Relaxed surfaces of Ba2GaTaO6 (Fm-3m)

Miller indices refer to the conventional cell with roughly a = 8.1 Å. A slab's termination, or an adsorbate's site, needn't be the most stable one. Unless it was free, the lattice is the bulk crystal's, which may come from another functional.

A (211) slab (14 Ba, 7 Ga, 42 O and 7 Ta atoms), relaxed in r2SCAN:
70
Lattice="5.7007 0 0 0 13.9637 0 0 0 27.3317" pbc="T T F"
O 5.619 6.115 7.47
O 5.622 13.136 7.56
Ba 5.621 10.85 8.272
Ba 5.619 3.609 8.563
O 2.768 10.753 8.763
O 2.77 3.663 8.896
Ta 5.619 7.157 8.944
Ga 5.619 0.195 8.964
O 1.41 8.183 9.375
O 4.128 8.183 9.375
O 1.328 1.286 9.528
O 4.209 1.285 9.528
Ga 2.769 9.531 10.118
Ba 2.768 12.833 10.241
Ta 2.769 2.418 10.313
O 5.619 5.832 10.268
O 5.619 12.832 10.372
Ba 2.769 5.832 10.463
O 1.329 3.537 11.21
O 4.209 3.536 11.21
O 1.312 10.481 11.178
O 4.225 10.481 11.179
O 2.768 1.21 12.017
O 2.769 8.102 12.038
Ta 5.619 11.64 11.954
Ba 5.619 1.197 12.089
Ga 5.619 4.579 12.092
Ba 5.619 8.231 12.082
O 1.335 5.83 12.83
O 4.202 5.83 12.83
O 1.332 12.794 12.795
O 4.205 12.794 12.795
Ba 2.769 10.512 13.613
O 5.619 10.485 13.617
Ga 2.769 0 13.666
Ba 2.769 3.452 13.719
O 5.619 3.479 13.714
Ta 2.769 6.982 13.666
O 1.332 1.17 14.536
O 4.205 1.17 14.536
O 1.335 8.134 14.501
O 4.202 8.134 14.502
Ba 5.619 5.733 15.249
Ga 5.619 9.385 15.24
Ba 5.619 12.767 15.243
O 2.769 5.861 15.293
O 2.768 12.754 15.314
Ta 5.619 2.323 15.378
O 1.329 10.427 16.122
O 4.209 10.428 16.122
O 1.312 3.483 16.153
O 4.225 3.482 16.153
Ba 2.769 8.132 16.868
O 5.619 1.132 16.96
Ta 2.769 11.546 17.018
Ba 2.768 1.131 17.09
O 5.619 8.132 17.064
Ga 2.769 4.432 17.214
O 1.328 12.678 17.804
O 4.209 12.678 17.804
O 1.41 5.781 17.956
O 4.128 5.781 17.956
Ta 5.619 6.807 18.387
O 2.77 10.3 18.436
Ga 5.619 13.769 18.368
O 2.768 3.21 18.568
Ba 5.619 10.355 18.769
Ba 5.621 3.114 19.059
O 5.622 0.828 19.772
O 5.619 7.848 19.862

A (211) slab (14 Ba, 7 Ga, 42 O and 7 Ta atoms), relaxed in r2SCAN with the first 30 atoms held:
70
Lattice="5.7007 0 0 0 13.9637 0 0 0 28.1362" pbc="T T F"
O 1.415 5.827 12.02
O 4.286 5.827 12.02
O 1.436 12.791 12.008
O 4.265 12.791 12.008
Ga 0 0 12.837
Ba 0 3.491 12.837
O 2.85 3.482 12.849
Ta 0 6.982 12.837
Ba 0 10.473 12.837
O 2.85 10.481 12.825
O 1.436 1.172 13.666
O 4.265 1.172 13.666
O 1.415 8.137 13.654
O 4.286 8.137 13.654
Ta 2.85 2.327 14.483
O 0 5.827 14.47
Ba 2.85 5.818 14.483
Ga 2.85 9.309 14.483
O 0 12.791 14.495
Ba 2.85 12.8 14.483
O 1.436 3.482 15.299
O 4.265 3.482 15.299
O 1.415 10.481 15.311
O 4.286 10.481 15.311
Ba 0 1.164 16.128
O 2.85 1.172 16.116
Ga 0 4.655 16.128
Ba 0 8.146 16.128
O 2.85 8.137 16.14
Ta 0 11.636 16.128
Ba 2.85 3.343 7.951
O 0 3.684 7.971
O 1.386 1.316 8.728
O 4.314 1.316 8.728
Ba 0 13.13 9.32
Ta 0 2.392 9.398
Ba 0 5.692 9.517
O 2.85 5.896 9.555
O 2.85 12.758 9.616
Ga 0 9.581 10.054
O 1.505 10.423 10.225
O 4.196 10.423 10.225
O 1.42 3.559 10.378
O 4.28 3.559 10.378
O 0 8.062 11.016
Ba 2.85 1.255 11.087
Ga 2.85 4.67 11.075
Ba 2.85 8.006 11.119
O 0 1.112 11.175
Ta 2.85 11.787 11.155
O 1.47 12.665 16.916
O 4.231 12.665 16.916
O 1.401 5.859 17.001
O 4.3 5.859 17.001
Ga 2.85 0.096 17.672
Ba 2.85 10.483 17.7
O 0 3.404 17.76
Ta 2.85 6.806 17.877
O 0 10.454 17.851
Ba 2.85 3.356 18.064
O 1.417 0.95 18.529
O 4.284 0.95 18.529
O 1.52 8.178 18.783
O 4.18 8.178 18.783
Ga 0 9.016 18.917
Ta 0 2.195 19.282
O 2.85 5.786 19.383
Ba 0 5.34 19.962
O 1.298 3.181 20.175
O 4.403 3.181 20.175

A (110) slab (8 Ba, 4 Ga, 24 O and 4 Ta atoms), relaxed in r2SCAN:
40
Lattice="5.7007 0 0 0 8.062 0 0 0 27.1802" pbc="T T F"
O 1.409 0 8.002
O 4.291 0 8.002
Ta 2.85 0 9.103
Ba 0 1.871 9.178
O 2.85 2.18 9.211
O 2.85 5.882 9.211
Ba 0 6.191 9.178
Ga 2.85 4.031 9.649
O 1.433 0 10.749
O 4.268 0 10.749
O 1.343 4.031 10.693
O 4.358 4.031 10.693
Ga 0 0 12.096
Ba 2.85 1.94 12.149
Ba 2.85 6.122 12.149
O 0 2.038 12.165
Ta 0 4.031 12.198
O 0 6.024 12.165
O 1.425 4.031 13.541
O 4.276 4.031 13.541
O 1.426 0 13.639
O 4.275 0 13.639
Ta 2.85 0 14.983
O 2.85 1.993 15.016
Ba 0 2.091 15.031
Ba 0 5.971 15.031
O 2.85 6.069 15.016
Ga 2.85 4.031 15.085
O 1.417 4.031 16.431
O 4.283 4.031 16.431
O 1.508 0 16.487
O 4.193 0 16.487
Ga 0 0 17.531
O 0 1.851 17.969
Ba 2.85 2.16 18.002
Ba 2.85 5.902 18.002
O 0 6.211 17.969
Ta 0 4.031 18.077
O 1.441 4.031 19.178
O 4.26 4.031 19.178

A (100) slab (6 Ba, 3 Ga, 18 O and 3 Ta atoms), relaxed in r2SCAN with the first 10 atoms held:
30
Lattice="5.7007 0 0 0 5.7007 0 0 0 25.8924" pbc="T T F"
Ba 2.85 0 11.946
Ba 0 2.85 11.946
O 2.85 2.85 11.931
O 0 0 11.961
Ta 0 0 13.961
O 1.415 1.415 13.961
O 4.286 1.415 13.961
Ga 2.85 2.85 13.961
O 1.415 4.286 13.961
O 4.286 4.286 13.961
O 0 0 7.912
O 2.85 2.85 7.939
Ba 2.85 0 7.98
Ba 0 2.85 7.98
Ga 0 0 9.843
O 1.44 1.44 9.909
O 4.26 1.44 9.909
Ta 2.85 2.85 9.915
O 1.44 4.26 9.909
O 4.26 4.26 9.909
O 0 0 15.96
O 2.85 2.85 16.02
Ba 2.85 0 16.068
Ba 0 2.85 16.068
Ga 0 0 17.893
Ta 2.85 2.85 17.909
O 1.446 1.446 18.009
O 4.255 1.446 18.009
O 1.446 4.255 18.009
O 4.255 4.255 18.009

A (210) slab (12 Ba, 6 Ga, 36 O and 6 Ta atoms), relaxed in r2SCAN:
60
Lattice="8.062 0 0 -4.031 9.0135 0 0 0 26.6162" pbc="T T F"
O 3.852 4.074 7.642
Ba 2.015 8.213 8.011
O 1.623 5.458 8.431
O -1.84 5.282 8.723
O 4.147 0.903 8.874
O -0.157 1.001 8.881
Ta 4.321 5.317 8.863
Ba 2.014 2.587 9.101
Ga -0.022 5.569 9.115
O 3.899 7.123 9.318
Ba 6.09 2.583 9.702
O -0.047 7.274 9.795
Ga 0.024 0.119 10.527
O 4.017 4.487 10.503
O 1.993 0.07 10.639
Ta 3.945 0.077 10.568
O 0.016 4.433 10.613
O 1.985 8.958 10.644
O 4.037 1.84 11.483
Ba 2.042 6.34 11.492
O -0.022 1.816 11.615
Ba -1.997 6.38 11.604
O 4.049 8.033 12.347
Ta 0.037 3.581 12.427
O 2.005 3.627 12.43
O 6.068 3.64 12.373
O -0.034 8.141 12.427
Ga 4.022 3.555 12.453
Ba 2.031 0.925 13.325
Ba 6.031 0.878 13.291
O -0.001 5.418 13.311
O 4.032 5.398 13.305
O 4.065 2.676 14.189
O -2.037 7.177 14.244
O 2.026 7.189 14.186
Ta 3.994 7.236 14.19
Ga 0.009 7.261 14.163
O -0.018 2.784 14.269
Ba 6.028 4.436 15.012
O -4.009 9 15.001
Ba 1.989 4.476 15.124
O -0.006 8.976 15.133
Ta 4.117 1.726 16.048
O 6.069 1.732 15.977
O 2.046 1.858 15.972
O 4.015 6.383 16.003
Ga -0.024 1.684 16.089
O 0.014 6.329 16.113
O 4.078 3.542 16.821
Ba -2.059 8.234 16.914
O 0.132 3.694 17.299
Ga 4.053 5.248 17.501
Ba 2.017 8.229 17.516
O 0.157 0.802 17.735
O 3.915 0.899 17.742
Ta -0.29 5.499 17.753
O -2.191 5.535 17.894
O 2.408 5.358 18.186
Ba 2.016 2.603 18.605
O 0.179 6.742 18.974

A (110) slab (32 Ba, 16 Ga, 96 O and 16 Ta atoms), relaxed in r2SCAN:
160
Lattice="11.4013 0 0 0 16.1239 0 0 0 27.1802" pbc="T T F"
O 7.112 0.006 7.989
O 10.004 0.005 7.989
O 7.152 7.949 7.98
O 9.963 7.949 7.981
O 1.455 8.204 7.985
O 4.26 8.203 7.986
O 1.411 16.092 7.989
O 4.304 16.093 7.991
O 2.86 5.41 8.681
O 8.559 10.701 8.739
O 8.555 5.641 8.99
Ba 0.315 6.171 8.993
Ba 5.402 6.174 9.004
Ba 6.01 9.966 9.025
Ba 11.106 9.968 9.027
O 2.855 10.513 8.996
Ta 8.558 0.003 9.093
Ba 0.012 1.84 9.148
Ba 5.703 1.843 9.142
Ta 8.557 7.556 9.067
Ta 2.857 8.6 9.074
Ta 2.857 16.103 9.094
O 2.855 2.027 9.247
O 8.559 2.128 9.181
O 2.859 13.988 9.195
Ba 0.002 14.268 9.161
Ba 5.713 14.267 9.168
O 8.557 14.081 9.259
Ga 2.858 3.853 9.546
Ga 8.558 3.9 9.645
Ga 8.558 12.264 9.593
Ga 2.858 12.231 9.687
O 7.187 8.025 10.649
O 9.928 8.021 10.648
O 1.49 8.129 10.649
O 7.133 0.024 10.747
O 9.986 0.018 10.749
O 1.383 3.992 10.677
O 4.333 3.987 10.677
O 7.045 4.022 10.656
O 10.073 4.027 10.653
O 4.228 8.137 10.652
O 1.354 12.109 10.715
O 4.364 12.104 10.712
O 7.087 12.138 10.731
O 10.032 12.143 10.729
O 1.429 16.082 10.75
O 4.282 16.088 10.749
Ga 0.008 8.067 11.993
Ga 5.708 8.073 12.011
Ga 5.708 0 12.08
Ba 2.857 1.92 12.142
O 0.013 2.046 12.15
Ta 0.028 4.028 12.133
Ta 5.686 4.033 12.134
O 0.038 6.049 12.076
O 5.676 6.044 12.073
Ba 2.857 6.141 12.061
Ba 8.555 9.999 12.082
O 5.738 10.094 12.118
O 11.379 10.088 12.105
Ga 0.007 16.118 12.092
Ba 8.558 1.923 12.163
O 5.701 2.042 12.154
Ba 8.558 6.076 12.174
Ba 2.863 10.072 12.207
Ta 5.729 12.092 12.192
Ta 11.388 12.106 12.192
O 0 14.079 12.202
O 5.714 14.084 12.184
Ba 2.854 14.194 12.192
Ba 8.561 14.197 12.168
O 4.279 4.046 13.5
O 7.124 4.048 13.49
O 1.435 4.05 13.499
O 9.991 4.052 13.488
O 1.449 8.09 13.568
O 4.279 8.089 13.561
O 7.137 8.07 13.558
O 9.965 8.073 13.57
O 1.414 12.071 13.56
O 4.3 12.089 13.558
O 7.128 12.091 13.57
O 9.986 12.072 13.567
O 1.428 16.111 13.629
O 4.274 16.109 13.64
O 7.141 16.114 13.638
O 9.986 16.116 13.628
Ba 0.01 5.968 14.936
O 2.863 6.083 14.926
O 8.551 6.077 14.944
Ta 2.877 8.056 14.936
Ta 8.536 8.069 14.936
Ba 0.001 10.09 14.922
Ta 2.835 0.01 14.995
Ta 8.579 0.005 14.994
O 2.85 1.992 14.978
O 8.564 1.996 14.974
Ba 0.007 2.118 14.986
Ba 5.707 2.115 14.965
Ga 2.857 4.044 15.036
Ga 8.557 4.037 15.048
Ba 5.704 5.964 14.96
O 2.886 10.074 15.023
O 8.527 10.067 15.01
Ba 5.71 10.162 15.047
Ba 5.707 14.086 14.954
Ga 2.856 12.094 15.136
Ga 8.557 12.088 15.117
Ba 0.006 14.02 15.067
O 2.826 14.113 15.052
O 8.589 14.118 15.055
O 4.279 4.02 16.379
O 7.132 4.014 16.381
O 1.435 4.079 16.378
O 9.983 4.073 16.379
O 4.233 8.018 16.399
O 7.178 8.023 16.397
O 1.51 8.052 16.413
O 9.901 8.058 16.416
O 1.481 0.045 16.451
O 4.192 0.01 16.475
O 7.22 0.015 16.472
O 9.932 0.051 16.451
O 1.374 12.033 16.48
O 10.037 12.025 16.476
O 4.337 12.14 16.48
O 7.078 12.137 16.479
Ga 0.005 7.931 17.441
Ga 5.707 0.138 17.483
Ga 5.706 7.897 17.535
Ga 0.006 0.184 17.582
O 5.705 1.91 17.947
O 0.008 2.011 17.881
O 5.708 6.08 17.869
O 0.005 6.174 17.933
Ba 2.852 2.197 17.98
Ba 8.562 2.195 17.986
Ta 5.707 4.034 18.035
Ta 0.006 4.059 18.034
Ba 2.861 5.893 17.967
Ba 8.552 5.895 17.96
O 0.009 9.648 18.132
Ba 3.159 10.194 18.101
Ba 8.255 10.195 18.103
Ta 0.006 11.561 18.054
Ta 5.708 12.605 18.061
Ba 2.548 13.99 18.135
Ba 8.863 13.987 18.124
O 5.71 14.521 18.138
O 5.706 9.461 18.389
O 0.004 14.752 18.447
O 4.261 4.032 19.139
O 7.153 4.032 19.139
O 1.453 4.069 19.139
O 9.961 4.069 19.137
O 1.409 11.957 19.143
O 10.005 11.959 19.142
O 4.302 12.213 19.147
O 7.112 12.213 19.148
